Relaxed structures: P6/mmm SrPd5(11-21) on C2/c NdNbO4(110)

2 cells of SrPd5(11-21) on 3 of NdNbO4(110), with [1-213] along [1-12]; the film is strained by +3.8% and −2.8% in the plane and +0.0% along its normal. The learned potential PET-MAD placed the film on the substrate, for up to three pairs of terminations. DFT then relaxed up to 6 Å on each side of the interface, with the rest of the substrate held and the rest of the film rigid, and the same atoms of each slab alone.

The interface (24 Nb, 24 Nd, 96 O, 60 Pd and 12 Sr atoms), relaxed in r2SCAN+rVV10:
216
Lattice="2.7816 6.2661 0 -12.6887 6.2661 0 0 0 46.08" pbc="T T F"
O -8.551 6.357 6.751
O -3.394 6.357 6.751
O 1.763 6.357 6.751
Nd -4.943 4.492 7.067
Nd 0.214 4.492 7.067
Nd -7.318 10.758 7.067
O -4.055 2.313 7.394
O -11.587 8.579 7.394
O -6.43 8.579 7.394
O -1.41 2.91 7.725
O -8.942 9.176 7.725
O -3.785 9.176 7.725
Nb -0.086 0.986 8.041
Nb -7.618 7.252 8.041
Nb -2.461 7.252 8.041
O -11.454 5.895 8.347
O -6.297 5.895 8.347
O -1.14 5.895 8.347
O -8.952 4.463 8.994
O -3.796 4.463 8.994
O 1.361 4.463 8.994
Nb -2.597 3.004 9.205
Nb -10.129 9.271 9.205
Nb -4.972 9.271 9.205
O -1.192 1.111 9.622
O -8.724 7.377 9.622
O -3.567 7.377 9.622
O -11.258 8.055 10.136
O -6.102 8.055 10.136
O -0.945 8.055 10.136
O -6.633 3.745 10.484
O -1.476 3.745 10.484
O -9.008 10.011 10.484
Nd -10.389 5.798 10.558
Nd -5.233 5.798 10.558
Nd -0.076 5.798 10.558
Nd -0.273 2.151 11.899
Nd -7.805 8.417 11.899
Nd -2.648 8.417 11.899
O -4.036 4.173 11.955
O 1.12 4.173 11.955
O -6.412 10.439 11.955
O -12.024 6.157 12.381
O -6.868 6.157 12.381
O -1.711 6.158 12.381
O -9.446 6.818 12.699
O -4.289 6.818 12.699
O 0.867 6.818 12.699
Nb -8.008 4.854 13.203
Nb -2.851 4.854 13.203
Nb -10.383 11.12 13.203
O -6.823 3.452 13.447
O -1.666 3.452 13.447
O -9.198 9.718 13.447
O -4.24 2.12 13.988
O 0.917 2.12 13.988
O -6.615 8.386 13.988
Nb -10.587 6.985 14.232
Nb -5.43 6.985 14.232
Nb -0.273 6.985 14.232
O -9.149 5.021 14.736
O -3.992 5.021 14.736
O 1.165 5.021 14.736
O -6.57 5.681 15.055
O -1.413 5.681 15.055
O -8.945 11.947 15.055
O -1.869 1.4 15.481
Nd -5.633 3.421 15.536
Nd -0.476 3.421 15.536
O -9.401 7.666 15.481
O -4.245 7.666 15.481
Nd -8.008 9.687 15.536
Nd -8.211 6.05 16.805
Nd -3.055 6.05 16.805
Nd 2.102 6.05 16.805
O 0.714 1.805 16.86
O -6.818 8.071 16.86
O -1.661 8.071 16.86
O -7.274 3.79 17.287
O -2.117 3.79 17.287
O -9.649 10.056 17.287
O -4.696 4.45 17.605
O 0.461 4.45 17.605
O -7.071 10.716 17.605
Nb -3.258 2.486 18.109
Nb -10.79 8.752 18.109
Nb -5.633 8.752 18.109
O -2.073 1.085 18.353
O -9.605 7.351 18.353
O -4.448 7.351 18.353
O -12.178 6.019 18.894
O -7.021 6.019 18.894
O -1.865 6.019 18.894
Nb -5.836 4.617 19.138
Nb -0.679 4.617 19.138
Nb -8.211 10.883 19.138
O -4.398 2.653 19.642
O 0.758 2.653 19.642
O -6.773 8.919 19.642
O -1.82 3.313 19.96
O -9.352 9.579 19.96
O -4.195 9.579 19.96
Nd -0.884 1.042 20.44
O -9.812 5.286 20.391
O -4.65 5.299 20.378
O 0.5 5.29 20.39
Nd -8.414 7.324 20.444
Nd -3.275 7.336 20.45
Nd -3.474 3.701 21.705
Nd -10.981 9.9 21.694
Nd -5.819 9.95 21.726
O -7.263 5.723 21.801
O -2.131 5.739 21.825
O -9.639 11.931 21.806
O -2.598 1.439 22.113
O -10.139 7.624 22.081
O -4.991 7.707 22.083
O -0.004 2.099 22.509
O -7.495 8.399 22.605
O -2.368 8.432 22.589
Nb -11.18 6.351 23.007
Nb -0.877 6.421 23.013
Nb -6.081 6.471 23.024
O 0.239 4.94 23.189
O -4.916 5.019 23.243
O -7.248 11.184 23.286
O -2.338 3.647 23.885
O -9.857 9.753 23.851
O -4.678 9.912 23.92
Nb -1.083 2.263 24.061
Nb -8.518 8.466 24.228
Nb -3.371 8.589 24.202
O -12.318 6.529 24.534
O -7.24 6.65 24.528
O -2.002 6.662 24.561
O 0.585 7.132 24.716
O -9.768 7.135 24.837
O -4.572 7.26 24.8
Nd 1.517 4.922 25.132
Nd -3.682 5.11 25.194
O 0.065 2.954 25.32
Nd -8.792 4.986 25.297
O -5.115 3.14 25.518
O -7.69 9.388 25.601
Pd -0.75 6.381 26.455
Sr -11.401 7.54 26.624
Pd -4.937 7.885 27.44
Pd -8.938 9.497 27.49
Pd -1.301 4.05 27.717
Pd -7.947 6.947 27.68
Pd -1.646 1.416 27.777
Pd -3.05 5.976 27.804
Sr -4.625 2.664 27.857
Pd -7.927 4.211 27.892
Pd 1.502 5.071 27.888
Pd -10.365 5.339 28.458
Pd -5.704 5.742 28.7
Pd 0.66 2.887 29.061
Pd -9.855 7.749 29.62
Pd -0.042 0.455 29.765
Pd -9.768 10.364 29.924
Pd -1.815 2.636 30.044
Pd -3.53 4.695 30.031
Pd -3.809 7.332 29.96
Sr -6.795 8.768 29.991
Pd -6.499 3.692 30.087
Pd -8.133 5.762 30.053
Sr -0.449 5.75 30.082
Pd -4.379 2.446 31.159
Pd -10.703 5.664 31.195
Pd -2.201 1.286 32.268
Sr 0.84 2.334 32.269
Pd -2.333 3.899 32.268
Pd -8.545 4.419 32.268
Sr -5.504 5.467 32.269
Pd 2.232 5.466 32.269
Pd -2.462 6.515 32.269
Pd -8.677 7.032 32.268
Pd -4.112 8.599 32.269
Pd -8.806 9.648 32.269
Pd -0.294 5.326 33.417
Pd -6.638 8.459 33.417
Pd -1.168 3.101 34.565
Pd -2.818 5.185 34.565
Pd -7.512 6.234 34.565
Pd 1.743 6.751 34.565
Pd -4.469 7.271 34.565
Pd -9.162 8.318 34.565
Sr -1.428 8.319 34.565
Pd -4.601 9.884 34.565
Pd -10.814 10.404 34.565
Sr -7.773 11.452 34.565
Pd -5.345 5.035 35.705
Pd -11.689 8.168 35.705
Sr -0.169 4.963 36.712
Sr -6.513 8.096 36.712
Pd -1.548 1.778 36.846
Pd -7.893 4.911 36.846
Pd -3.312 6.494 36.843
Pd -9.657 9.627 36.843
Pd -3.164 3.896 36.888
Pd -9.509 7.029 36.888
Pd -3.487 9.107 36.891
Pd -9.831 12.241 36.891
Pd -1.295 7.935 37.984
Pd -7.64 11.068 37.984
Sr -5.275 4.827 39.011
Pd -1.992 5.598 39.034
Pd 0.775 6.522 39.043
Sr -11.62 7.96 39.011
Pd -8.336 8.731 39.034
Pd -5.57 9.655 39.043
Pd -2.011 2.986 39.142
Pd -8.355 6.119 39.142
Pd -3.759 7.729 39.151
Pd -10.104 10.861 39.151

The strained slab of P6/mmm SrPd5(11-21) alone (60 Pd and 12 Sr atoms), relaxed in r2SCAN+rVV10:
72
Lattice="2.7816 6.2661 0 -12.6887 6.2661 0 0 0 25.6" pbc="T T F"
Pd -0.643 6.306 6.607
Pd -6.987 9.438 6.607
Pd -1.386 1.387 7.533
Sr -4.505 2.85 7.507
Pd -7.732 4.52 7.535
Sr -10.851 5.984 7.506
Pd -3.113 6.109 7.516
Pd -9.457 9.243 7.516
Pd -1.428 4.036 7.602
Pd 1.476 5.031 7.579
Pd -7.775 7.169 7.603
Pd -4.867 8.163 7.577
Pd 0.707 2.725 8.602
Pd -5.638 5.859 8.601
Pd -3.471 4.683 9.739
Pd -9.813 7.816 9.739
Pd -0.188 0.516 9.769
Pd -1.822 2.618 9.816
Pd -6.529 3.65 9.77
Sr -0.44 5.747 9.841
Pd -8.166 5.751 9.816
Pd -3.628 7.311 9.806
Sr -6.783 8.882 9.84
Pd -9.973 10.444 9.807
Pd -4.365 2.49 10.944
Pd -10.71 5.623 10.944
Pd -2.199 1.288 12.07
Sr 0.842 2.336 12.07
Pd -2.33 3.901 12.07
Pd -8.543 4.421 12.07
Sr -5.502 5.469 12.07
Pd 2.234 5.469 12.07
Pd -2.46 6.517 12.071
Pd -8.675 7.034 12.07
Pd -4.11 8.601 12.07
Pd -8.804 9.65 12.071
Pd -0.292 5.328 13.219
Pd -6.636 8.461 13.219
Pd -1.166 3.103 14.367
Pd -2.816 5.187 14.367
Pd -7.51 6.236 14.367
Pd 1.745 6.753 14.367
Pd -4.467 7.273 14.366
Pd -9.16 8.32 14.367
Sr -1.426 8.321 14.367
Pd -4.599 9.886 14.367
Pd -10.812 10.406 14.366
Sr -7.771 11.454 14.367
Pd -5.343 5.037 15.507
Pd -11.687 8.17 15.507
Sr -0.167 4.965 16.513
Sr -6.511 8.098 16.513
Pd -1.546 1.78 16.648
Pd -7.891 4.913 16.648
Pd -3.31 6.496 16.644
Pd -9.655 9.629 16.644
Pd -3.162 3.898 16.69
Pd -9.507 7.031 16.69
Pd -3.484 9.11 16.693
Pd -9.829 12.243 16.693
Pd -1.293 7.937 17.785
Pd -7.638 11.07 17.785
Sr -5.273 4.83 18.812
Pd -1.99 5.6 18.836
Pd 0.777 6.524 18.845
Sr -11.617 7.963 18.812
Pd -8.334 8.733 18.836
Pd -5.568 9.657 18.845
Pd -2.009 2.989 18.943
Pd -8.353 6.122 18.943
Pd -3.757 7.731 18.953
Pd -10.101 10.864 18.953

The interface (24 Nb, 24 Nd, 96 O, 60 Pd and 12 Sr atoms), relaxed in r2SCAN+rVV10:
216
Lattice="2.7816 6.2661 0 -12.6887 6.2661 0 0 0 48" pbc="T T F"
O -8.551 6.357 7.403
O -3.394 6.357 7.403
O 1.763 6.357 7.403
Nd -4.943 4.492 7.719
Nd 0.214 4.492 7.719
Nd -7.318 10.758 7.719
O -4.055 2.313 8.046
O -11.587 8.579 8.046
O -6.43 8.579 8.046
O -1.41 2.91 8.377
O -8.942 9.176 8.377
O -3.785 9.176 8.377
Nb -0.086 0.986 8.693
Nb -7.618 7.252 8.693
Nb -2.461 7.252 8.693
O -11.454 5.895 8.999
O -6.297 5.895 8.999
O -1.14 5.895 8.999
O -8.952 4.463 9.646
O -3.796 4.463 9.646
O 1.361 4.463 9.646
Nb -2.597 3.004 9.857
Nb -10.129 9.271 9.857
Nb -4.972 9.271 9.857
O -1.192 1.111 10.274
O -8.724 7.377 10.274
O -3.567 7.377 10.274
O -11.258 8.055 10.789
O -6.102 8.055 10.789
O -0.945 8.055 10.789
O -6.633 3.745 11.136
O -1.476 3.745 11.136
O -9.008 10.011 11.136
Nd -10.389 5.798 11.21
Nd -5.233 5.798 11.21
Nd -0.076 5.798 11.21
Nd -0.273 2.151 12.551
O -4.036 4.173 12.607
O 1.12 4.173 12.607
Nd -7.805 8.417 12.551
Nd -2.648 8.417 12.551
O -6.412 10.439 12.607
O -12.024 6.157 13.033
O -6.868 6.157 13.033
O -1.711 6.158 13.033
O -9.446 6.818 13.352
O -4.289 6.818 13.352
O 0.867 6.818 13.352
Nb -8.008 4.854 13.855
Nb -2.851 4.854 13.855
Nb -10.383 11.12 13.855
O -6.823 3.452 14.099
O -1.666 3.452 14.099
O -9.198 9.718 14.099
O -4.24 2.12 14.64
O 0.917 2.12 14.64
O -6.615 8.386 14.64
Nb -10.587 6.985 14.884
Nb -5.43 6.985 14.884
Nb -0.273 6.985 14.884
O -9.149 5.021 15.388
O -3.992 5.021 15.388
O 1.165 5.021 15.388
O -6.57 5.681 15.707
O -1.413 5.681 15.707
O -8.945 11.947 15.707
O -1.869 1.4 16.133
O -9.401 7.666 16.133
O -4.245 7.666 16.133
Nd -5.633 3.421 16.188
Nd -0.476 3.421 16.188
Nd -8.008 9.687 16.188
O 0.714 1.805 17.512
Nd -8.211 6.05 17.457
Nd -3.055 6.05 17.457
Nd 2.102 6.05 17.457
O -6.818 8.071 17.512
O -1.661 8.071 17.512
O -7.274 3.79 17.939
O -2.117 3.79 17.939
O -9.649 10.056 17.939
O -4.696 4.45 18.257
O 0.461 4.45 18.257
O -7.071 10.716 18.257
Nb -3.258 2.486 18.761
Nb -10.79 8.752 18.761
Nb -5.633 8.752 18.761
O -2.073 1.085 19.005
O -9.605 7.351 19.005
O -4.448 7.351 19.005
O -12.178 6.019 19.546
O -7.021 6.019 19.546
O -1.865 6.019 19.546
Nb -5.836 4.617 19.79
Nb -0.679 4.617 19.79
Nb -8.211 10.883 19.79
O -4.398 2.653 20.294
O 0.758 2.653 20.294
O -6.773 8.919 20.294
O -1.82 3.313 20.613
O -9.352 9.579 20.613
O -4.195 9.579 20.613
O -9.815 5.29 21.038
O -4.66 5.307 21.035
O 0.509 5.284 21.047
Nd -0.869 1.042 21.087
Nd -8.432 7.318 21.099
Nd -3.278 7.342 21.109
Nd -3.46 3.708 22.337
O -7.261 5.683 22.409
O -2.097 5.735 22.411
Nd -10.974 9.908 22.382
Nd -5.834 9.922 22.367
O -9.651 11.941 22.496
O -2.562 1.451 22.728
O -10.103 7.634 22.831
O -4.997 7.691 22.779
O 0.061 2.041 23.235
O -7.545 8.394 23.223
O -2.37 8.482 23.19
Nb -6.099 6.418 23.642
Nb -0.845 6.421 23.604
Nb -11.229 6.381 23.727
O 0.225 4.903 23.858
O -4.83 5.074 23.916
O -7.289 11.193 23.901
O -2.278 3.616 24.477
O -4.623 9.873 24.519
O -9.929 9.777 24.603
Nb -1.082 2.2 24.754
Nb -8.601 8.441 24.829
Nb -3.281 8.58 24.871
O -7.239 6.621 25.129
O -2.003 6.719 25.06
O -12.356 6.522 25.277
O 0.549 7.116 25.331
O -9.802 7.109 25.537
O -4.438 7.299 25.684
Nd -8.791 4.907 25.837
Nd -3.486 5.116 25.8
Nd 1.369 4.963 25.881
O -5.05 3.254 26.118
O -7.631 9.335 26.139
O -0.066 2.92 26.156
Sr -11.391 7.545 27.499
Pd -4.186 7.184 27.895
Pd -1.664 2.98 27.951
Pd -8.152 8.614 28.104
Pd -8.323 5.919 28.295
Pd -9.872 10.634 28.256
Pd -1.972 5.664 28.362
Pd 0.966 6.615 28.355
Pd -5.498 9.555 28.436
Sr -5.068 3.454 28.502
Pd 0.204 4.263 29.293
Pd -6.269 7.212 29.498
Pd -0.574 1.932 30.316
Pd -3.997 5.971 30.266
Pd -2.371 3.883 30.392
Pd -10.454 9.188 30.404
Pd -7.15 4.936 30.468
Pd 2.202 5.575 30.523
Pd -8.717 7.229 30.486
Pd -4.173 8.552 30.534
Sr -7.414 10.304 30.55
Sr -0.855 6.948 30.748
Pd -4.908 3.833 31.616
Pd -11.225 6.993 31.641
Pd -1.05 0.637 32.749
Pd -2.873 5.287 32.692
Pd -9.037 5.812 32.748
Sr -6.004 6.812 32.734
Pd -2.71 2.688 32.758
Pd -7.418 3.692 32.771
Sr 0.331 3.67 32.761
Pd -2.97 7.886 32.794
Pd -9.217 8.445 32.754
Pd -9.358 11.054 32.801
Pd -0.804 6.692 33.89
Pd -7.149 9.825 33.89
Pd -1.549 1.851 35.037
Sr -4.721 3.419 35.038
Pd -1.678 4.467 35.038
Pd -7.893 4.984 35.037
Pd 1.365 5.504 35.037
Sr -11.065 6.552 35.038
Pd -3.329 6.551 35.038
Pd -8.023 7.6 35.038
Pd -4.98 8.637 35.037
Pd -9.673 9.685 35.038
Pd 0.488 3.265 36.164
Pd -5.856 6.398 36.164
Pd -0.408 1.068 37.346
Pd -2.055 3.139 37.303
Pd -6.752 4.201 37.346
Pd -3.71 5.235 37.334
Pd -8.399 6.272 37.303
Sr -0.668 6.279 37.278
Pd -3.822 7.841 37.311
Pd -10.055 8.368 37.334
Sr -7.012 9.412 37.278
Pd -10.166 10.974 37.311
Pd -4.595 3.024 38.507
Pd -10.94 6.157 38.507
Pd -2.444 1.732 39.552
Sr 0.617 2.882 39.609
Pd -2.531 4.369 39.594
Pd -8.789 4.865 39.552
Pd 2.032 5.932 39.611
Sr -5.727 6.015 39.609
Pd -2.6 7.001 39.583
Pd -8.876 7.502 39.594
Pd -4.313 9.065 39.611
Pd -8.945 10.134 39.583
Pd -0.455 5.678 40.453
Pd -6.799 8.811 40.453

The strained slab of P6/mmm SrPd5(11-21) alone (60 Pd and 12 Sr atoms), relaxed in r2SCAN+rVV10:
72
Lattice="2.7816 6.2661 0 -12.6887 6.2661 0 0 0 25.6" pbc="T T F"
Pd -1.96 2.74 6.701
Pd -8.302 5.873 6.699
Pd -3.707 7.413 6.696
Pd -10.049 10.542 6.698
Sr -5.042 4.135 6.825
Pd -1.915 5.463 6.785
Pd 0.87 6.392 6.8
Sr -11.383 7.266 6.824
Pd -8.254 8.595 6.782
Pd -5.482 9.525 6.803
Pd 0.143 4.072 7.836
Pd -6.2 7.202 7.841
Pd -4.001 6.071 8.949
Pd -0.792 1.878 8.954
Pd -2.392 3.991 8.986
Pd -7.145 5.01 8.956
Pd 2.153 5.544 8.987
Pd -8.738 7.127 8.983
Pd -4.191 8.677 8.986
Pd -10.353 9.203 8.951
Sr -0.993 7.088 9.065
Sr -7.343 10.22 9.067
Pd -4.935 3.86 10.117
Pd -11.278 6.99 10.119
Pd -2.748 2.656 11.247
Sr 0.291 3.688 11.239
Pd -9.09 5.789 11.245
Sr -6.051 6.821 11.238
Pd -1.109 0.577 11.254
Pd -7.452 3.708 11.255
Pd -2.898 5.272 11.259
Pd -3.028 7.884 11.259
Pd -9.243 8.405 11.259
Pd -9.376 11.017 11.261
Pd -0.845 6.683 12.388
Pd -7.189 9.816 12.388
Pd -1.59 1.842 13.536
Sr -4.761 3.41 13.536
Pd -1.719 4.458 13.536
Pd -7.934 4.975 13.536
Pd 1.324 5.495 13.535
Sr -11.106 6.543 13.536
Pd -3.369 6.542 13.536
Pd -8.064 7.591 13.536
Pd -5.021 8.628 13.535
Pd -9.714 9.675 13.536
Pd 0.447 3.256 14.662
Pd -5.897 6.389 14.662
Pd -0.448 1.058 15.844
Pd -2.095 3.13 15.801
Pd -6.793 4.192 15.844
Pd -3.751 5.225 15.832
Pd -8.44 6.263 15.801
Sr -0.709 6.269 15.776
Pd -3.863 7.831 15.809
Pd -10.095 8.358 15.832
Sr -7.053 9.402 15.776
Pd -10.207 10.964 15.809
Pd -4.636 3.015 17.005
Pd -10.981 6.148 17.005
Pd -2.485 1.722 18.05
Sr 0.577 2.873 18.107
Pd -2.572 4.36 18.092
Pd -8.829 4.856 18.05
Pd 1.991 5.923 18.109
Sr -5.768 6.006 18.107
Pd -2.641 6.992 18.082
Pd -8.916 7.493 18.092
Pd -4.353 9.056 18.109
Pd -8.985 10.125 18.082
Pd -0.495 5.668 18.952
Pd -6.84 8.801 18.952
